Relaxed structures from a DFT study of CH3CHCHCCH adsorbed on Al/Ir-terminated IrAl(110)

They can include metastable forms and reference structures, such as a clean host or a free molecule. Learned potentials proposed many of the starting structures, and made any amorphous part.

A slab (Al32C5H6Ir32), relaxed in rev-vdW-DF2 with the first 32 atoms held:
75
Lattice="10.4141 0 0 -3.4714 9.8185 0 0 0 25" pbc="T T F"
Ir 0.868 1.227 6
Al 3.471 1.227 6
Ir 6.075 1.227 6
Al 8.678 1.227 6
Al 0 3.682 6
Ir 2.603 3.682 6
Al 5.207 3.682 6
Ir 7.81 3.682 6
Ir -0.868 6.136 6
Al 1.736 6.136 6
Ir 4.339 6.136 6
Al 6.943 6.136 6
Al -1.736 8.591 6
Ir 0.868 8.591 6
Al 3.471 8.591 6
Ir 6.075 8.591 6
Al 0 0 8.126
Ir 2.603 0 8.126
Al 5.207 0 8.126
Ir 7.81 0 8.126
Ir -0.868 2.455 8.126
Al 1.736 2.455 8.126
Ir 4.339 2.455 8.126
Al 6.943 2.455 8.126
Al -1.736 4.909 8.126
Ir 0.868 4.909 8.126
Al 3.471 4.909 8.126
Ir 6.075 4.909 8.126
Ir -2.603 7.364 8.126
Al 0 7.364 8.126
Ir 2.603 7.364 8.126
Al 5.207 7.364 8.126
Ir 6.071 1.22 10.195
Ir 0.819 1.254 10.233
Ir 2.581 3.707 10.217
Ir 7.836 3.661 10.224
Ir -0.83 6.137 10.194
Ir 4.367 6.11 10.231
Al -1.732 8.61 10.239
Ir 0.875 8.585 10.202
Ir 6.07 8.59 10.201
Al 3.459 1.22 10.268
Al 8.658 1.2 10.284
Al 0.011 3.698 10.281
Al 5.209 3.676 10.272
Al 1.756 6.145 10.309
Al 6.941 6.139 10.288
Al 3.47 8.572 10.257
Ir 4.335 2.433 12.267
Ir 6.064 4.885 12.345
Al -1.732 5.077 12.331
Ir -2.569 7.446 12.254
Ir 2.627 7.386 12.298
Ir -0.882 9.789 12.275
Ir 4.305 9.765 12.283
Al 1.783 2.391 12.444
Ir -0.856 2.494 12.372
Ir 0.842 4.821 12.436
Al 10.385 0.015 12.529
Al 6.888 2.358 12.458
Al 3.464 4.921 12.508
Al 5.237 7.346 12.53
Al 0.045 7.364 12.527
Al 1.7 9.804 12.561
C 8.47 3.456 13.854
C 7.333 4.24 13.915
C -0.682 3.187 14.47
C 0.313 4.323 14.54
H 7.108 4.682 14.896
H -0.2 5.226 14.914
H 2.055 3.118 15.112
H -0.584 2.363 15.187
C 1.499 4.013 15.443
H 2.209 4.851 15.463
H 1.159 3.826 16.479

A slab (Al32C5H6Ir32), relaxed in rev-vdW-DF2 with the first 32 atoms held:
75
Lattice="10.4141 0 0 -3.4714 9.8185 0 0 0 25" pbc="T T F"
Ir 0.868 1.227 6
Al 3.471 1.227 6
Ir 6.075 1.227 6
Al 8.678 1.227 6
Al 0 3.682 6
Ir 2.603 3.682 6
Al 5.207 3.682 6
Ir 7.81 3.682 6
Ir -0.868 6.136 6
Al 1.736 6.136 6
Ir 4.339 6.136 6
Al 6.943 6.136 6
Al -1.736 8.591 6
Ir 0.868 8.591 6
Al 3.471 8.591 6
Ir 6.075 8.591 6
Al 0 0 8.126
Ir 2.603 0 8.126
Al 5.207 0 8.126
Ir 7.81 0 8.126
Ir -0.868 2.455 8.126
Al 1.736 2.455 8.126
Ir 4.339 2.455 8.126
Al 6.943 2.455 8.126
Al -1.736 4.909 8.126
Ir 0.868 4.909 8.126
Al 3.471 4.909 8.126
Ir 6.075 4.909 8.126
Ir -2.603 7.364 8.126
Al 0 7.364 8.126
Ir 2.603 7.364 8.126
Al 5.207 7.364 8.126
Ir 0.87 1.225 10.203
Ir 6.075 1.229 10.22
Ir 2.637 3.657 10.222
Ir 7.816 3.688 10.196
Ir -0.867 6.135 10.2
Ir 4.34 6.137 10.203
Ir 0.862 8.584 10.197
Ir 6.043 8.614 10.224
Al 3.471 1.221 10.28
Al 8.681 1.233 10.282
Al 0.016 3.688 10.261
Al 5.214 3.687 10.282
Al 1.735 6.118 10.261
Al 6.944 6.153 10.259
Al -1.751 8.584 10.266
Al 3.467 8.586 10.282
Ir 7.795 0.009 12.326
Ir 4.363 2.44 12.329
Ir -0.832 2.485 12.268
Ir 0.88 4.9 12.279
Ir 6.099 4.952 12.269
Ir 2.58 7.322 12.269
Ir 7.804 7.36 12.278
Ir -0.889 9.79 12.277
Al 1.686 9.724 12.448
Al 1.753 2.453 12.511
Al 7.023 2.554 12.461
Al 3.483 4.898 12.511
Al -0.022 7.324 12.53
Al 5.2 7.379 12.523
Al 6.927 9.814 12.513
Al -1.711 4.934 12.554
C 6.65 0.835 13.898
C 5.516 1.663 13.921
H 2.97 0.034 14.908
H 7.056 0.579 14.887
C 4.938 2.167 15.175
H 5.162 3.217 15.395
H 1.018 9.2 15.533
C 3.67 0.073 15.781
C 4.135 1.471 16.007
H -0.34 9.489 16.649
H 3.736 2.002 16.875

A slab (Al32C5H6Ir32), relaxed in rev-vdW-DF2 with the first 32 atoms held:
75
Lattice="10.4141 0 0 -3.4714 9.8185 0 0 0 25" pbc="T T F"
Ir 0.868 1.227 6
Al 3.471 1.227 6
Ir 6.075 1.227 6
Al 8.678 1.227 6
Al 0 3.682 6
Ir 2.603 3.682 6
Al 5.207 3.682 6
Ir 7.81 3.682 6
Ir -0.868 6.136 6
Al 1.736 6.136 6
Ir 4.339 6.136 6
Al 6.943 6.136 6
Al -1.736 8.591 6
Ir 0.868 8.591 6
Al 3.471 8.591 6
Ir 6.075 8.591 6
Al 0 0 8.126
Ir 2.603 0 8.126
Al 5.207 0 8.126
Ir 7.81 0 8.126
Ir -0.868 2.455 8.126
Al 1.736 2.455 8.126
Ir 4.339 2.455 8.126
Al 6.943 2.455 8.126
Al -1.736 4.909 8.126
Ir 0.868 4.909 8.126
Al 3.471 4.909 8.126
Ir 6.075 4.909 8.126
Ir -2.603 7.364 8.126
Al 0 7.364 8.126
Ir 2.603 7.364 8.126
Al 5.207 7.364 8.126
Ir 0.905 1.201 10.22
Ir 6.08 1.234 10.198
Ir 2.605 3.682 10.202
Ir 7.811 3.682 10.2
Ir -0.873 6.13 10.198
Ir 4.304 6.161 10.223
Ir 0.867 8.592 10.218
Ir 6.075 8.59 10.202
Al 3.479 1.229 10.286
Al 8.695 1.235 10.261
Al -0.002 3.664 10.261
Al 5.209 3.7 10.261
Al 1.727 6.132 10.278
Al 6.927 6.128 10.261
Al -1.734 8.583 10.286
Al 3.473 8.601 10.278
Ir 7.841 0.034 12.267
Ir -0.859 2.448 12.278
Ir 4.363 2.499 12.27
Ir 0.846 4.87 12.267
Ir 6.068 4.914 12.278
Ir 7.776 7.327 12.27
Ir 2.578 7.381 12.312
Ir -0.85 9.806 12.336
Al 5.269 0.099 12.473
Al 1.745 2.441 12.5
Al 3.464 4.931 12.514
Al -0.072 7.272 12.473
Al 5.184 7.364 12.514
Al -3.455 9.814 12.5
Al 6.967 2.487 12.55
Al 8.656 4.876 12.55
C 1.422 8.199 13.877
C 0.267 9.016 13.984
H 1.852 7.894 14.841
H 1.629 0.695 14.98
C -0.158 9.316 15.355
C 2.265 0.242 15.748
H 0.472 8.868 16.137
C 1.895 0.505 17.166
H 0.87 0.153 17.372
H 1.893 1.588 17.373
H 2.581 0.016 17.871

A slab (Al32C5H6Ir32), relaxed in rev-vdW-DF2 with the first 32 atoms held:
75
Lattice="10.4141 0 0 -3.4714 9.8185 0 0 0 25" pbc="T T F"
Ir 0.868 1.227 6
Al 3.471 1.227 6
Ir 6.075 1.227 6
Al 8.678 1.227 6
Al 0 3.682 6
Ir 2.603 3.682 6
Al 5.207 3.682 6
Ir 7.81 3.682 6
Ir -0.868 6.136 6
Al 1.736 6.136 6
Ir 4.339 6.136 6
Al 6.943 6.136 6
Al -1.736 8.591 6
Ir 0.868 8.591 6
Al 3.471 8.591 6
Ir 6.075 8.591 6
Al 0 0 8.126
Ir 2.603 0 8.126
Al 5.207 0 8.126
Ir 7.81 0 8.126
Ir -0.868 2.455 8.126
Al 1.736 2.455 8.126
Ir 4.339 2.455 8.126
Al 6.943 2.455 8.126
Al -1.736 4.909 8.126
Ir 0.868 4.909 8.126
Al 3.471 4.909 8.126
Ir 6.075 4.909 8.126
Ir -2.603 7.364 8.126
Al 0 7.364 8.126
Ir 2.603 7.364 8.126
Al 5.207 7.364 8.126
Ir 0.864 1.22 10.198
Ir 6.042 1.251 10.223
Ir 2.602 3.682 10.219
Ir 7.811 3.681 10.203
Ir -0.833 6.112 10.222
Ir 4.345 6.143 10.196
Ir 0.869 8.591 10.202
Ir 6.077 8.591 10.201
Al 3.466 1.223 10.282
Al 8.663 1.219 10.261
Al -0.001 3.674 10.282
Al 5.21 3.689 10.28
Al 1.741 6.139 10.282
Al 6.959 6.143 10.262
Al -1.736 8.573 10.26
Al 3.473 8.608 10.26
Ir 7.805 0.002 12.278
Ir 9.514 2.419 12.27
Ir 4.325 2.468 12.322
Ir 0.886 4.889 12.329
Ir 6.105 4.942 12.269
Ir -2.592 7.357 12.278
Ir 2.628 7.403 12.268
Ir -0.887 9.773 12.268
Al 5.202 0.017 12.517
Al 1.668 2.349 12.469
Al 6.925 2.453 12.52
Al -1.722 4.904 12.51
Al 3.537 4.997 12.453
Al 0.013 7.346 12.514
Al 5.233 7.393 12.543
Al 6.922 9.786 12.551
C 3.165 3.27 13.892
C 2.005 4.065 13.931
H 3.546 2.965 14.876
C 1.394 4.445 15.215
H 3.922 5.535 15.295
H 0.364 4.099 15.353
C 3.301 5.856 16.142
H 3.198 6.955 16.083
C 1.957 5.21 16.171
H 1.341 5.431 17.049
H 3.86 5.643 17.068

A slab (Al32C5H6Ir32), relaxed in rev-vdW-DF2 with the first 32 atoms held:
75
Lattice="10.4141 0 0 -3.4714 9.8185 0 0 0 25" pbc="T T F"
Ir 0.868 1.227 6
Al 3.471 1.227 6
Ir 6.075 1.227 6
Al 8.678 1.227 6
Al 0 3.682 6
Ir 2.603 3.682 6
Al 5.207 3.682 6
Ir 7.81 3.682 6
Ir -0.868 6.136 6
Al 1.736 6.136 6
Ir 4.339 6.136 6
Al 6.943 6.136 6
Al -1.736 8.591 6
Ir 0.868 8.591 6
Al 3.471 8.591 6
Ir 6.075 8.591 6
Al 0 0 8.126
Ir 2.603 0 8.126
Al 5.207 0 8.126
Ir 7.81 0 8.126
Ir -0.868 2.455 8.126
Al 1.736 2.455 8.126
Ir 4.339 2.455 8.126
Al 6.943 2.455 8.126
Al -1.736 4.909 8.126
Ir 0.868 4.909 8.126
Al 3.471 4.909 8.126
Ir 6.075 4.909 8.126
Ir -2.603 7.364 8.126
Al 0 7.364 8.126
Ir 2.603 7.364 8.126
Al 5.207 7.364 8.126
Ir 0.861 1.233 10.207
Al 3.468 1.205 10.235
Ir 6.091 1.228 10.197
Ir 2.549 3.684 10.202
Ir 7.789 3.708 10.242
Ir -0.837 6.108 10.242
Ir 4.338 6.138 10.207
Ir 0.905 8.586 10.206
Ir 6.078 8.591 10.199
Al 8.683 1.24 10.259
Al -0.014 3.68 10.337
Al 5.224 3.667 10.285
Al 1.731 6.139 10.273
Al 6.942 6.146 10.272
Al -1.728 8.597 10.269
Al 3.492 8.609 10.274
Ir 4.32 2.34 12.249
Al 3.517 4.706 12.238
Ir 2.615 0.019 12.277
Ir 7.854 0.031 12.282
Ir 9.518 2.416 12.31
Ir 6.082 4.963 12.345
Ir -2.602 7.377 12.273
Ir 2.605 7.36 12.293
Al -0.031 7.44 12.438
Al 1.695 2.43 12.507
Al 6.911 2.458 12.527
Al 8.683 4.891 12.483
Ir 0.922 5.023 12.489
Al 5.231 7.433 12.555
Al -3.441 9.813 12.563
Al 1.771 9.78 12.552
C 3.3 6.102 13.799
C 4.619 5.565 13.883
C 2.177 5.316 14.402
C 0.828 5.757 14.605
H 0.705 6.85 14.666
H 4.823 4.944 14.768
H 2.473 4.395 14.927
H 0.041 3.916 15.443
H -1.124 5.26 15.401
C -0.066 5.004 15.56
H 0.183 5.279 16.6
